Relaxed structures from a DFT study of these cases:
- a 2-atom Al cluster on θ-TaN(0001), with a full layer of NH in the places of the next N
- a single Al adatom on θ-TaN(0001), with a full layer of NH in the places of the next N
- a 3-atom Al cluster on θ-TaN(0001), with a full layer of NH in the places of the next N
- a 4-atom Al cluster on θ-TaN(0001), with a full layer of NH in the places of the next N
- a 5-atom Al cluster on θ-TaN(0001), with a full layer of NH in the places of the next N
- a 6-atom Al cluster on θ-TaN(0001), with a full layer of NH in the places of the next N

They can include metastable forms and reference structures, such as a clean host or a free molecule. Learned potentials proposed many of the starting structures, and made any amorphous part.

A slab (Al6H12N48Ta48), relaxed in PBEsol with the first 36 atoms held:
114
Lattice="10.1499 0 0 -5.0749 8.79 0 0 0 29.4" pbc="T T F"
Ta 0 0 2
Ta 5.075 0 2
Ta 2.537 1.465 2
Ta 7.612 1.465 2
Ta 0 2.93 2
Ta 5.075 2.93 2
Ta -2.538 4.395 2
Ta 2.537 4.395 2
Ta 0 5.86 2
Ta 5.075 5.86 2
Ta -2.538 7.325 2
Ta 2.537 7.325 2
N 3.383 0 3.44
N 8.458 0 3.44
N 0.846 1.465 3.44
N 5.921 1.465 3.44
N -1.692 2.93 3.44
N 3.383 2.93 3.44
N 0.846 4.395 3.44
N 5.921 4.395 3.44
N -1.692 5.86 3.44
N 3.383 5.86 3.44
N -4.229 7.325 3.44
N 0.846 7.325 3.44
Ta 0 0 4.88
Ta 5.075 0 4.88
Ta 2.537 1.465 4.88
Ta 7.612 1.465 4.88
Ta 0 2.93 4.88
Ta 5.075 2.93 4.88
Ta -2.538 4.395 4.88
Ta 2.537 4.395 4.88
Ta 0 5.86 4.88
Ta 5.075 5.86 4.88
Ta -2.538 7.325 4.88
Ta 2.537 7.325 4.88
N 3.382 0.001 6.308
N 8.458 0 6.307
N 0.846 1.465 6.309
N 5.92 1.465 6.307
N -1.691 2.93 6.308
N 3.383 2.93 6.309
N 0.846 4.395 6.309
N 5.921 4.395 6.308
N -1.692 5.86 6.308
N 3.383 5.859 6.308
N -4.23 7.325 6.308
N 0.846 7.325 6.307
Ta 0 0 7.758
Ta 5.074 0 7.756
Ta 2.537 1.465 7.759
Ta 7.613 1.465 7.756
Ta 0 2.93 7.759
Ta 5.074 2.93 7.758
Ta -2.537 4.395 7.757
Ta 2.537 4.395 7.759
Ta 0 5.859 7.758
Ta 5.074 5.86 7.757
Ta -2.538 7.325 7.757
Ta 2.537 7.324 7.756
N 3.382 0.001 9.155
N 8.457 0 9.154
N 0.845 1.464 9.159
N 5.92 1.464 9.155
N -1.691 2.93 9.155
N 3.385 2.93 9.159
N 0.845 4.396 9.159
N 5.922 4.395 9.154
N -1.692 5.862 9.154
N 3.383 5.859 9.155
N 0.846 7.325 9.154
N 5.919 7.324 9.154
Ta 5.073 0 10.611
Ta 2.536 1.466 10.618
Ta 7.613 1.466 10.611
Ta 0.001 2.931 10.619
Ta 5.077 2.93 10.616
Ta -2.535 4.396 10.615
Ta 2.537 4.393 10.618
Ta -0.002 5.861 10.615
Ta 5.075 5.857 10.614
Ta -2.541 7.326 10.615
Ta 2.537 7.323 10.611
Ta 5.074 8.788 10.616
N 3.385 0 11.842
N 0.843 1.464 11.844
N 5.923 1.463 11.837
N 3.385 2.928 11.844
N 8.457 2.928 11.842
N 0.846 4.398 11.844
N 5.92 4.397 11.839
N -1.693 5.86 11.838
N 3.382 5.861 11.842
N -4.229 7.324 11.839
N 0.845 7.326 11.836
N 3.381 8.788 11.837
H 3.379 0.004 12.871
H 8.395 0.033 12.867
H 0.83 1.443 12.866
H 5.93 1.385 12.865
H 3.408 2.925 12.866
H 8.455 2.929 12.871
H 0.837 4.42 12.866
H 5.936 4.431 12.872
H -1.726 5.866 12.871
H 3.386 5.855 12.871
H 5.934 7.294 12.872
H 0.898 7.365 12.865
Al 6.551 3.076 14.926
Al -0.923 7.174 14.948
Al 4.359 7.418 14.922
Al 5.396 0.71 15.523
Al 7.97 0.842 15.456
Al 1.717 7.339 15.503

A slab (Al6H12N48Ta48), relaxed in PBEsol with the first 36 atoms held:
114
Lattice="10.1499 0 0 -5.0749 8.79 0 0 0 29.4" pbc="T T F"
Ta 0 0 2
Ta 5.075 0 2
Ta 2.537 1.465 2
Ta 7.612 1.465 2
Ta 0 2.93 2
Ta 5.075 2.93 2
Ta -2.538 4.395 2
Ta 2.537 4.395 2
Ta 0 5.86 2
Ta 5.075 5.86 2
Ta -2.538 7.325 2
Ta 2.537 7.325 2
N 3.383 0 3.44
N 8.458 0 3.44
N 0.846 1.465 3.44
N 5.921 1.465 3.44
N -1.692 2.93 3.44
N 3.383 2.93 3.44
N 0.846 4.395 3.44
N 5.921 4.395 3.44
N -1.692 5.86 3.44
N 3.383 5.86 3.44
N -4.229 7.325 3.44
N 0.846 7.325 3.44
Ta 0 0 4.88
Ta 5.075 0 4.88
Ta 2.537 1.465 4.88
Ta 7.612 1.465 4.88
Ta 0 2.93 4.88
Ta 5.075 2.93 4.88
Ta -2.538 4.395 4.88
Ta 2.537 4.395 4.88
Ta 0 5.86 4.88
Ta 5.075 5.86 4.88
Ta -2.538 7.325 4.88
Ta 2.537 7.325 4.88
N 8.457 0 6.308
N 0.845 1.465 6.307
N 5.92 1.465 6.308
N 3.383 2.931 6.307
N 8.457 2.93 6.308
N 0.846 4.395 6.307
N 5.921 4.396 6.309
N -1.692 5.859 6.308
N 3.384 5.861 6.308
N -4.229 7.324 6.308
N 0.846 7.324 6.309
N -1.691 8.789 6.307
Ta 5.076 -0.001 7.758
Ta 10.148 -0.001 7.756
Ta 2.538 1.465 7.754
Ta 7.612 1.465 7.759
Ta -0.001 2.93 7.756
Ta 5.075 2.931 7.757
Ta -2.538 4.395 7.76
Ta 2.538 4.396 7.756
Ta 0 5.86 7.759
Ta 5.074 5.86 7.759
Ta -2.538 7.324 7.757
Ta 2.537 7.325 7.758
N 3.383 0.001 9.155
N 8.458 0.001 9.154
N 0.847 1.464 9.153
N 5.918 1.465 9.158
N -1.691 2.93 9.159
N 3.381 2.928 9.151
N 0.846 4.393 9.157
N 5.92 4.395 9.159
N -1.691 5.859 9.158
N 3.384 5.861 9.154
N -4.228 7.327 9.155
N 0.845 7.324 9.158
Ta 5.076 0 10.617
Ta 2.538 1.462 10.609
Ta 7.608 1.467 10.62
Ta 0 2.928 10.613
Ta 5.074 2.934 10.614
Ta -2.538 4.396 10.621
Ta 2.54 4.396 10.616
Ta 0.002 5.856 10.618
Ta 5.075 5.863 10.621
Ta -2.537 7.322 10.614
Ta 2.537 7.326 10.616
Ta 5.069 8.787 10.613
N 8.449 0.001 11.84
N 0.846 1.463 11.821
N 5.912 1.468 11.843
N 3.386 2.935 11.83
N 8.457 2.928 11.843
N 0.851 4.395 11.84
N 5.92 4.396 11.845
N -1.686 5.859 11.843
N 3.381 5.864 11.843
N -4.224 7.328 11.843
N 0.844 7.323 11.842
N -1.692 8.786 11.837
H 3.365 0.013 12.87
H 0.894 1.446 12.858
H 5.896 1.476 12.868
H -1.645 2.92 12.87
H 3.355 2.903 12.871
H 0.872 4.377 12.872
H 5.902 4.377 12.869
H -1.69 5.875 12.865
H 3.353 5.886 12.879
H 0.843 7.327 12.864
H -4.134 7.364 12.877
H 3.37 8.78 12.877
Al 3.213 4.478 15.01
Al 4.59 7.176 14.959
Al 1.735 0.105 15.149
Al 9.333 1.012 15.086
Al 3.588 1.867 15.154
Al 1.043 2.771 15.162

A slab (Al6H12N48Ta48, net moment 0.8 μB), relaxed in r2SCAN+rVV10 with the first 36 atoms held:
114
Lattice="10.1499 0 0 -5.0749 8.79 0 0 0 29.4" pbc="T T F"
Ta 0 0 2
Ta 5.075 0 2
Ta 2.537 1.465 2
Ta 7.612 1.465 2
Ta 0 2.93 2
Ta 5.075 2.93 2
Ta -2.538 4.395 2
Ta 2.537 4.395 2
Ta 0 5.86 2
Ta 5.075 5.86 2
Ta -2.538 7.325 2
Ta 2.537 7.325 2
N 3.383 0 3.44
N 8.458 0 3.44
N 0.846 1.465 3.44
N 5.921 1.465 3.44
N -1.692 2.93 3.44
N 3.383 2.93 3.44
N 0.846 4.395 3.44
N 5.921 4.395 3.44
N -1.692 5.86 3.44
N 3.383 5.86 3.44
N -4.229 7.325 3.44
N 0.846 7.325 3.44
Ta 0 0 4.88
Ta 5.075 0 4.88
Ta 2.537 1.465 4.88
Ta 7.612 1.465 4.88
Ta 0 2.93 4.88
Ta 5.075 2.93 4.88
Ta -2.538 4.395 4.88
Ta 2.537 4.395 4.88
Ta 0 5.86 4.88
Ta 5.075 5.86 4.88
Ta -2.538 7.325 4.88
Ta 2.537 7.325 4.88
N 3.382 0 6.314
N 8.458 0 6.315
N 0.846 1.465 6.314
N 5.92 1.465 6.314
N -1.691 2.93 6.314
N 3.383 2.93 6.316
N 0.846 4.395 6.315
N 5.921 4.395 6.314
N -1.692 5.86 6.315
N 3.383 5.86 6.314
N -4.229 7.325 6.314
N 0.846 7.325 6.314
Ta 0 0 7.769
Ta 5.074 0 7.769
Ta 2.537 1.465 7.77
Ta 7.612 1.465 7.768
Ta 0 2.93 7.771
Ta 5.074 2.93 7.769
Ta -2.538 4.395 7.769
Ta 2.537 4.395 7.77
Ta 0 5.86 7.769
Ta 5.075 5.86 7.769
Ta -2.538 7.325 7.769
Ta 2.537 7.325 7.768
N 3.388 0.001 9.172
N 8.458 0.001 9.169
N 0.842 1.469 9.176
N 5.917 1.459 9.172
N -1.686 2.93 9.172
N 3.384 2.93 9.174
N 0.842 4.391 9.175
N 5.918 4.4 9.171
N -1.692 5.86 9.169
N 3.389 5.86 9.172
N 0.843 7.331 9.173
N 5.917 7.32 9.172
Ta 5.072 0 10.641
Ta 2.544 1.479 10.641
Ta 7.62 1.454 10.633
Ta 0.001 2.931 10.645
Ta 5.061 2.931 10.64
Ta -2.53 4.407 10.637
Ta 2.545 4.381 10.641
Ta -0.017 5.861 10.64
Ta 5.074 5.859 10.643
Ta -2.53 7.312 10.637
Ta 2.545 7.337 10.634
Ta 5.059 8.789 10.641
N 3.367 0 11.865
N 8.454 0 11.86
N 0.852 1.452 11.869
N 5.929 1.475 11.859
N 3.384 2.93 11.869
N 8.445 2.928 11.863
N 0.853 4.409 11.869
N 5.928 4.386 11.862
N -1.695 5.858 11.862
N 3.368 5.861 11.864
N -4.219 7.336 11.861
N 0.854 7.313 11.86
H 3.322 0.008 12.881
H 8.39 0.034 12.873
H 0.854 1.424 12.882
H 5.95 1.444 12.876
H 3.399 2.93 12.881
H 8.437 2.938 12.881
H 0.856 4.437 12.882
H 5.95 4.406 12.882
H 3.348 5.85 12.881
H -1.73 5.85 12.88
H -4.18 7.329 12.881
H 0.919 7.317 12.876
Al -0.819 7.21 15.096
Al 4.474 7.464 15.108
Al 6.692 3.116 15.155
Al 1.828 7.377 15.619
Al 5.514 0.747 15.652
Al 8.081 0.868 15.653

A slab (Al6H12N48Ta48, net moment 0.2 μB), relaxed in RPBE with the first 36 atoms held:
114
Lattice="10.1499 0 0 -5.0749 8.79 0 0 0 29.4" pbc="T T F"
Ta 0 0 2
Ta 5.075 0 2
Ta 2.537 1.465 2
Ta 7.612 1.465 2
Ta 0 2.93 2
Ta 5.075 2.93 2
Ta -2.538 4.395 2
Ta 2.537 4.395 2
Ta 0 5.86 2
Ta 5.075 5.86 2
Ta -2.538 7.325 2
Ta 2.537 7.325 2
N 3.383 0 3.44
N 8.458 0 3.44
N 0.846 1.465 3.44
N 5.921 1.465 3.44
N -1.692 2.93 3.44
N 3.383 2.93 3.44
N 0.846 4.395 3.44
N 5.921 4.395 3.44
N -1.692 5.86 3.44
N 3.383 5.86 3.44
N -4.229 7.325 3.44
N 0.846 7.325 3.44
Ta 0 0 4.88
Ta 5.075 0 4.88
Ta 2.537 1.465 4.88
Ta 7.612 1.465 4.88
Ta 0 2.93 4.88
Ta 5.075 2.93 4.88
Ta -2.538 4.395 4.88
Ta 2.537 4.395 4.88
Ta 0 5.86 4.88
Ta 5.075 5.86 4.88
Ta -2.538 7.325 4.88
Ta 2.537 7.325 4.88
N 3.383 0 6.335
N 8.458 0 6.335
N 0.846 1.465 6.335
N 5.921 1.465 6.335
N -1.692 2.93 6.335
N 3.383 2.93 6.335
N 0.846 4.395 6.335
N 5.921 4.395 6.335
N -1.692 5.86 6.335
N 3.383 5.86 6.336
N -4.229 7.325 6.335
N 0.846 7.325 6.335
Ta 0 0 7.814
Ta 5.075 0 7.813
Ta 2.537 1.465 7.814
Ta 7.612 1.465 7.813
Ta 0 2.93 7.814
Ta 5.075 2.93 7.813
Ta -2.537 4.395 7.814
Ta 2.537 4.395 7.815
Ta 0 5.86 7.815
Ta 5.075 5.86 7.814
Ta -2.537 7.325 7.815
Ta 2.538 7.325 7.814
N 3.384 0.001 9.239
N 0.845 1.465 9.24
N 5.92 1.465 9.236
N -1.691 2.931 9.239
N 3.384 2.929 9.239
N 0.845 4.395 9.24
N 5.921 4.394 9.239
N -1.691 5.86 9.24
N 3.384 5.86 9.24
N -4.23 7.325 9.24
N 0.846 7.325 9.239
N 3.384 8.789 9.237
Ta -0.001 -0.001 10.727
Ta 5.076 0 10.726
Ta 2.537 1.464 10.726
Ta 7.612 1.464 10.723
Ta -0.001 2.931 10.727
Ta 5.075 2.929 10.725
Ta -2.537 4.395 10.726
Ta 2.538 4.394 10.726
Ta 0.001 5.861 10.728
Ta 5.076 5.86 10.727
Ta -2.537 7.326 10.726
Ta 2.539 7.325 10.725
N 3.383 -0.001 11.979
N 8.457 0.002 11.976
N 0.846 1.465 11.98
N 5.924 1.465 11.978
N 3.383 2.93 11.979
N 8.457 2.928 11.978
N 0.848 4.394 11.981
N 5.92 4.394 11.979
N -1.692 5.861 11.98
N 3.383 5.859 11.98
N -4.227 7.324 11.981
N 0.848 7.325 11.979
H 3.405 0.006 12.998
H 8.442 0.013 13
H 0.836 1.467 12.998
H 5.915 1.474 13.004
H 3.403 2.923 12.997
H 8.446 2.912 12.998
H 0.844 4.394 12.998
H 5.921 4.366 12.998
H -1.689 5.856 12.998
H 3.38 5.864 12.998
H 0.858 7.347 12.998
H 5.917 7.327 12.998
Al 6.65 2.898 15.848
Al 5.227 0.373 15.87
Al 8.132 0.372 15.942
Al 5.194 2.074 17.845
Al 8.088 2.11 17.871
Al 1.559 8.371 17.916

A slab (Al6H12N48Ta48, net moment 4.9 μB), relaxed in r2SCAN+rVV10 with the first 36 atoms held:
114
Lattice="10.1499 0 0 -5.0749 8.79 0 0 0 29.4" pbc="T T F"
Ta 0 0 2
Ta 5.075 0 2
Ta 2.537 1.465 2
Ta 7.612 1.465 2
Ta 0 2.93 2
Ta 5.075 2.93 2
Ta -2.538 4.395 2
Ta 2.537 4.395 2
Ta 0 5.86 2
Ta 5.075 5.86 2
Ta -2.538 7.325 2
Ta 2.537 7.325 2
N 3.383 0 3.44
N 8.458 0 3.44
N 0.846 1.465 3.44
N 5.921 1.465 3.44
N -1.692 2.93 3.44
N 3.383 2.93 3.44
N 0.846 4.395 3.44
N 5.921 4.395 3.44
N -1.692 5.86 3.44
N 3.383 5.86 3.44
N -4.229 7.325 3.44
N 0.846 7.325 3.44
Ta 0 0 4.88
Ta 5.075 0 4.88
Ta 2.537 1.465 4.88
Ta 7.612 1.465 4.88
Ta 0 2.93 4.88
Ta 5.075 2.93 4.88
Ta -2.538 4.395 4.88
Ta 2.537 4.395 4.88
Ta 0 5.86 4.88
Ta 5.075 5.86 4.88
Ta -2.538 7.325 4.88
Ta 2.537 7.325 4.88
N 3.383 0.001 6.319
N 8.459 0.001 6.321
N 0.845 1.465 6.321
N 5.923 1.464 6.318
N -1.692 2.929 6.321
N 3.382 2.929 6.317
N 0.844 4.393 6.317
N 5.921 4.395 6.316
N -1.692 5.859 6.319
N 3.382 5.861 6.316
N -4.23 7.327 6.317
N 0.847 7.326 6.319
Ta 0 0.002 7.773
Ta 5.077 0.002 7.769
Ta 2.536 1.464 7.769
Ta 7.614 1.465 7.774
Ta -0.001 2.928 7.773
Ta 5.076 2.929 7.762
Ta -2.537 4.394 7.766
Ta 2.536 4.394 7.761
Ta 0.001 5.858 7.767
Ta 5.074 5.861 7.76
Ta -2.54 7.327 7.768
Ta 2.537 7.326 7.768
N 3.385 0 9.194
N 8.462 0.003 9.207
N 0.841 1.466 9.205
N 5.932 1.47 9.193
N 3.384 2.929 9.187
N 8.459 2.925 9.203
N 0.845 4.384 9.19
N 5.92 4.396 9.181
N -1.693 5.862 9.192
N 3.382 5.859 9.181
N 0.845 7.325 9.192
N 5.911 7.331 9.19
Ta 5.046 2.923 10.618
Ta -2.525 4.419 10.65
Ta 2.546 4.423 10.617
Ta 5.095 5.839 10.612
Ta -0.005 5.863 10.633
Ta -2.534 7.326 10.636
Ta 0 8.786 10.639
Ta 0.022 0.029 10.657
Ta 2.55 1.442 10.657
Ta 7.628 1.429 10.658
Ta -0.038 2.934 10.652
Ta 2.511 7.325 10.653
N -1.688 5.873 11.894
N 0.832 7.32 11.896
N -1.682 8.778 11.898
N 5.949 1.527 12.044
N 3.35 2.941 11.977
N 0.876 4.353 12.018
N 5.921 4.359 11.961
N 3.413 5.882 11.958
N 5.86 7.317 12.032
N 0.885 1.543 12.073
N 8.381 2.927 12.062
N 3.434 8.716 12.068
H 0.559 4.996 12.746
H 8.153 0.486 12.843
H 0.575 0.939 12.835
H 5.55 0.913 12.759
H -1.107 2.966 12.84
H 3.958 2.985 12.804
H 5.552 4.877 12.777
H 3.175 5.354 12.811
H -3.567 7.271 12.754
H -1.69 5.863 12.908
H 0.841 7.32 12.91
H -1.687 8.774 12.913
Al 1.737 2.978 13.026
Al 6.721 2.974 13.026
Al 4.234 7.238 13.032
Al 2.936 4.052 15.092
Al 5.579 4.095 15.093
Al 4.228 6.183 15.428

A slab (Al6H12N48Ta48, net moment 1 μB), relaxed in RPBE with the first 36 atoms held:
114
Lattice="10.1499 0 0 -5.0749 8.79 0 0 0 29.4" pbc="T T F"
Ta 0 0 2
Ta 5.075 0 2
Ta 2.537 1.465 2
Ta 7.612 1.465 2
Ta 0 2.93 2
Ta 5.075 2.93 2
Ta -2.538 4.395 2
Ta 2.537 4.395 2
Ta 0 5.86 2
Ta 5.075 5.86 2
Ta -2.538 7.325 2
Ta 2.537 7.325 2
N 3.383 0 3.44
N 8.458 0 3.44
N 0.846 1.465 3.44
N 5.921 1.465 3.44
N -1.692 2.93 3.44
N 3.383 2.93 3.44
N 0.846 4.395 3.44
N 5.921 4.395 3.44
N -1.692 5.86 3.44
N 3.383 5.86 3.44
N -4.229 7.325 3.44
N 0.846 7.325 3.44
Ta 0 0 4.88
Ta 5.075 0 4.88
Ta 2.537 1.465 4.88
Ta 7.612 1.465 4.88
Ta 0 2.93 4.88
Ta 5.075 2.93 4.88
Ta -2.538 4.395 4.88
Ta 2.537 4.395 4.88
Ta 0 5.86 4.88
Ta 5.075 5.86 4.88
Ta -2.538 7.325 4.88
Ta 2.537 7.325 4.88
N 3.383 0.002 6.34
N 8.459 0.001 6.343
N 0.845 1.465 6.343
N 5.923 1.465 6.339
N -1.692 2.929 6.343
N 3.382 2.929 6.339
N 0.845 4.393 6.338
N 5.921 4.395 6.339
N -1.693 5.859 6.34
N 3.382 5.861 6.339
N -4.23 7.327 6.339
N 0.847 7.325 6.34
Ta -0.001 0.001 7.818
Ta 5.077 0.003 7.811
Ta 2.537 1.464 7.814
Ta 7.614 1.465 7.818
Ta -0.001 2.928 7.816
Ta 5.076 2.929 7.807
Ta -2.537 4.395 7.811
Ta 2.536 4.394 7.806
Ta 0 5.857 7.809
Ta 5.074 5.861 7.805
Ta -2.541 7.327 7.81
Ta 2.537 7.326 7.812
N 5.919 4.396 9.248
N 3.381 5.857 9.249
N 3.385 0 9.258
N 8.461 0.004 9.272
N 0.841 1.464 9.271
N 5.932 1.471 9.257
N -1.69 2.925 9.269
N 3.385 2.93 9.253
N 0.846 4.383 9.254
N -1.694 5.862 9.254
N 0.845 7.326 9.257
N 5.911 7.331 9.255
Ta 0.02 0.027 10.747
Ta 2.549 1.443 10.748
Ta 7.627 1.433 10.747
Ta -0.035 2.932 10.741
Ta 5.05 2.923 10.708
Ta -2.526 4.417 10.74
Ta 2.544 4.42 10.708
Ta 5.092 5.841 10.703
Ta -0.005 5.863 10.713
Ta -2.534 7.327 10.718
Ta 2.513 7.325 10.744
Ta 0.001 8.787 10.72
N -1.686 5.875 11.998
N 0.829 7.32 12
N -1.681 8.776 12.003
N 3.358 2.939 12.094
N 0.867 4.359 12.129
N 5.918 4.365 12.077
N 3.407 5.873 12.073
N 5.868 7.319 12.148
N 0.883 1.537 12.189
N 5.948 1.522 12.158
N 8.387 2.929 12.178
N 3.431 8.719 12.187
H 5.545 0.897 12.866
H 3.964 2.994 12.929
H 5.54 4.874 12.902
H 0.546 5.001 12.861
H 3.183 5.343 12.936
H -3.554 7.271 12.87
H 8.149 0.493 12.965
H 0.567 0.935 12.956
H -1.093 2.963 12.953
H -1.681 5.873 13.016
H 0.829 7.319 13.018
H -1.686 8.766 13.022
Al 1.736 2.984 13.163
Al 6.72 2.974 13.168
Al 4.237 7.233 13.173
Al 2.93 4.055 15.276
Al 5.591 4.11 15.281
Al 4.223 6.219 15.637
